Relaxed crystal structures

Ba2Au3Zn (P6/mmm), relaxed in r2SCAN:
{"group": "P6/mmm", "cell": {"a": 9.475, "c": 4.345}, "sites": [["Ba", "1a", 0, 0, 0], ["Ba", "3f", 0.5, 0, 0], ["Zn", "2d", "1/3", "2/3", 0.5], ["Au", "6m", 0.174, 0.348, 0.5]]}

BaLaAu2Zn (Pmmn), relaxed in r2SCAN:
{"group": "Pmmn", "origin": 1, "cell": {"a": 4.408, "b": 6.661, "c": 9.235}, "sites": [["Zn", "2a", 0, 0, 0.226], ["Au", "4e", 0, 0.2466, 0.7736], ["La", "2b", 0, 0.5, 0.0561], ["Ba", "2b", 0, 0.5, 0.456]]}

Ba2Au2Zn (Immm), relaxed in r2SCAN:
{"group": "Immm", "cell": {"a": 4.378, "b": 7.024, "c": 9.695}, "sites": [["Ba", "4i", 0, 0, 0.3111], ["Au", "4g", 0, 0.2229, 0], ["Zn", "2b", 0, 0.5, 0.5]]}

BaLaAu3Zn (P21/m), relaxed in r2SCAN:
{"group": "P2_1/m", "cell": {"a": 8.209, "b": 4.699, "c": 8.087, "beta": 89.52}, "sites": [["La", "2e", 0.273, 0.25, 0.0066], ["Ba", "2e", 0.2466, 0.25, 0.5001], ["Zn", "2e", 0.9263, 0.25, 0.1928], ["Au", "2e", 0.935, 0.25, 0.8058], ["Au", "2e", 0.6087, 0.25, 0.2268], ["Au", "2e", 0.5897, 0.25, 0.7668]]}

CsBa3La4Au12Zn4 (P6/mmm), relaxed in r2SCAN:
{"group": "P6/mmm", "cell": {"a": 9.424, "c": 8.299}, "sites": [["Cs", "1a", 0, 0, 0], ["Ba", "3f", 0.5, 0, 0], ["La", "1b", 0, 0, 0.5], ["La", "3g", 0.5, 0, 0.5], ["Zn", "4h", "1/3", "2/3", 0.2856], ["Au", "12o", 0.1743, 0.3486, 0.2898]]}

CsBa11La4Au24Zn8 (P6/mmm), relaxed in r2SCAN:
{"group": "P6/mmm", "cell": {"a": 9.449, "c": 16.964}, "sites": [["Cs", "1a", 0, 0, 0], ["Ba", "3f", 0.5, 0, 0], ["Ba", "2e", 0, 0, 0.2607], ["Ba", "6i", 0.5, 0, 0.2609], ["La", "1b", 0, 0, 0.5], ["La", "3g", 0.5, 0, 0.5], ["Zn", "4h", "1/3", "2/3", 0.1268], ["Au", "12o", 0.1756, 0.3512, 0.1346], ["Zn", "4h", "1/3", "2/3", 0.3972], ["Au", "12o", 0.1731, 0.3462, 0.3959]]}

CsBa11Th4Au24Zn8 (P6/mmm), relaxed in r2SCAN:
{"group": "P6/mmm", "cell": {"a": 9.434, "c": 16.879}, "sites": [["Cs", "1a", 0, 0, 0], ["Ba", "3f", 0.5, 0, 0], ["Ba", "2e", 0, 0, 0.2627], ["Ba", "6i", 0.5, 0, 0.2629], ["Th", "1b", 0, 0, 0.5], ["Th", "3g", 0.5, 0, 0.5], ["Zn", "4h", "1/3", "2/3", 0.1273], ["Au", "12o", 0.1756, 0.3512, 0.1351], ["Zn", "4h", "1/3", "2/3", 0.4017], ["Au", "12o", 0.173, 0.346, 0.4022]]}

RbBa11Th4Au24Zn8 (P6/mmm), relaxed in r2SCAN:
{"group": "P6/mmm", "cell": {"a": 9.424, "c": 16.832}, "sites": [["Rb", "1a", 0, 0, 0], ["Ba", "3f", 0.5, 0, 0], ["Ba", "2e", 0, 0, 0.2616], ["Ba", "6i", 0.5, 0, 0.2622], ["Th", "1b", 0, 0, 0.5], ["Th", "3g", 0.5, 0, 0.5], ["Zn", "4h", "1/3", "2/3", 0.1266], ["Au", "12o", 0.175, 0.35, 0.1333], ["Zn", "4h", "1/3", "2/3", 0.4013], ["Au", "12o", 0.173, 0.346, 0.4018]]}

CsBa11Th4Au24Zn8 (P6mm), relaxed in r2SCAN:
{"group": "P6mm", "cell": {"a": 9.426, "c": 16.927}, "sites": [["Ba", "1a", 0, 0, 0], ["Ba", "3c", 0.5, 0, -0.0003], ["Cs", "1a", 0, 0, 0.2627], ["Ba", "3c", 0.5, 0, 0.2625], ["Th", "1a", 0, 0, 0.5031], ["Th", "3c", 0.5, 0, 0.5038], ["Ba", "1a", 0, 0, 0.7399], ["Ba", "3c", 0.5, 0, 0.7406], ["Zn", "2b", "1/3", "2/3", 0.1314], ["Au", "6e", 0.1754, 0.3508, 0.1256], ["Zn", "2b", "1/3", "2/3", 0.4005], ["Au", "6e", 0.1743, 0.3486, 0.4082], ["Zn", "2b", "1/3", "2/3", 0.6025], ["Au", "6e", 0.1731, 0.3462, 0.6022], ["Zn", "2b", "1/3", "2/3", 0.8731], ["Au", "6e", 0.174, 0.348, 0.8709]]}

CsBa11Th4Au24Zn8 (Cmmm), relaxed in r2SCAN:
{"group": "Cmmm", "cell": {"a": 9.461, "b": 16.282, "c": 16.875}, "sites": [["Ba", "2a", 0, 0, 0], ["Cs", "2b", 0.5, 0, 0], ["Ba", "4e", 0.25, 0.25, 0], ["Ba", "4k", 0, 0, 0.2638], ["Ba", "4l", 0, 0.5, 0.2626], ["Ba", "8m", 0.25, 0.25, 0.2625], ["Th", "2d", 0, 0, 0.5], ["Th", "2c", 0.5, 0, 0.5], ["Th", "4f", 0.25, 0.25, 0.5], ["Zn", "8n", 0, 0.334, 0.1339], ["Au", "8n", 0, 0.1751, 0.1278], ["Au", "16r", 0.2583, 0.0881, 0.1365], ["Zn", "8n", 0, 0.3332, 0.401], ["Au", "8n", 0, 0.1726, 0.4024], ["Au", "16r", 0.2601, 0.0867, 0.4021]]}
